Relaxed surfaces of KMo2O4F5 (Pmn21)

Miller indices refer to the conventional cell with roughly a = 13.9 Å, b = 6.2 Å, c = 3.9 Å. A slab's termination, or an adsorbate's site, needn't be the most stable one. Unless it was free, the lattice is the bulk crystal's, which may come from another functional.

A (100) slab (10 F, 2 K, 4 Mo and 8 O atoms), relaxed in r2SCAN+rVV10:
24
Lattice="3.8585 0 0 0 6.2975 0 0 0 30.0368" pbc="T T F"
O 0.019 4.675 7.869
Mo 0.15 4.928 9.507
F 3.721 0.499 9.584
O 1.884 4.981 9.782
F 3.718 3.18 10.152
K 1.942 1.331 11.724
F 3.818 5.392 11.654
F 3.802 3.007 12.818
O 1.932 4.752 13.419
Mo 0.207 4.684 13.662
F 3.792 0.242 13.851
O 1.952 2.059 14.77
O 0.023 4.239 15.267
F 1.862 6.055 16.186
Mo 2.136 1.614 16.375
O 0.003 1.545 16.618
F 1.873 3.291 17.219
K 0.013 4.966 18.312
F 1.889 0.905 18.383
F 1.789 3.117 19.885
O 3.813 1.317 20.255
Mo 2.08 1.369 20.529
F 1.792 5.798 20.453
O 1.948 1.623 22.168

A (100) slab (20 F, 4 K, 8 Mo and 16 O atoms), relaxed in r2SCAN+rVV10 with the first 26 atoms held:
48
Lattice="3.8585 0 0 0 6.2975 0 0 0 44.2578" pbc="T T F"
O 1.946 1.978 14.89
O 0.017 4.319 15.146
F 1.829 6.078 16.442
Mo 2.117 1.631 16.498
O 3.828 1.577 16.739
F 1.839 3.338 17.24
F 1.885 1.067 18.574
K 0.001 4.969 18.574
F 1.839 3.338 19.907
O 3.828 1.577 20.408
Mo 2.117 1.631 20.649
F 1.829 6.078 20.705
O 0.017 4.319 22.001
O 1.946 1.978 22.257
F 3.759 0.22 23.553
Mo 0.188 4.667 23.608
O 1.899 4.721 23.849
F 3.769 2.96 24.351
K 1.93 1.329 25.684
F 3.815 5.231 25.684
F 3.769 2.96 27.017
O 1.899 4.721 27.519
F 3.759 0.22 27.815
Mo 0.188 4.667 27.76
O 1.946 1.978 29.111
O 0.017 4.319 29.367
O 0.018 4.659 7.749
F 3.721 0.501 9.444
Mo 0.15 4.931 9.384
O 1.883 4.983 9.66
F 3.719 3.189 10.05
F 3.815 5.412 11.526
K 1.953 1.343 11.626
F 3.802 3.029 12.736
O 1.933 4.789 13.299
Mo 0.203 4.73 13.538
F 3.794 0.293 13.708
F 1.865 6.005 30.549
Mo 2.132 1.568 30.719
O 0.003 1.509 30.959
F 1.872 3.269 31.522
K 0.024 4.954 32.632
F 1.885 0.886 32.732
F 1.79 3.109 34.207
O 3.812 1.314 34.598
F 1.792 5.796 34.813
Mo 2.079 1.367 34.874
O 1.947 1.639 36.509
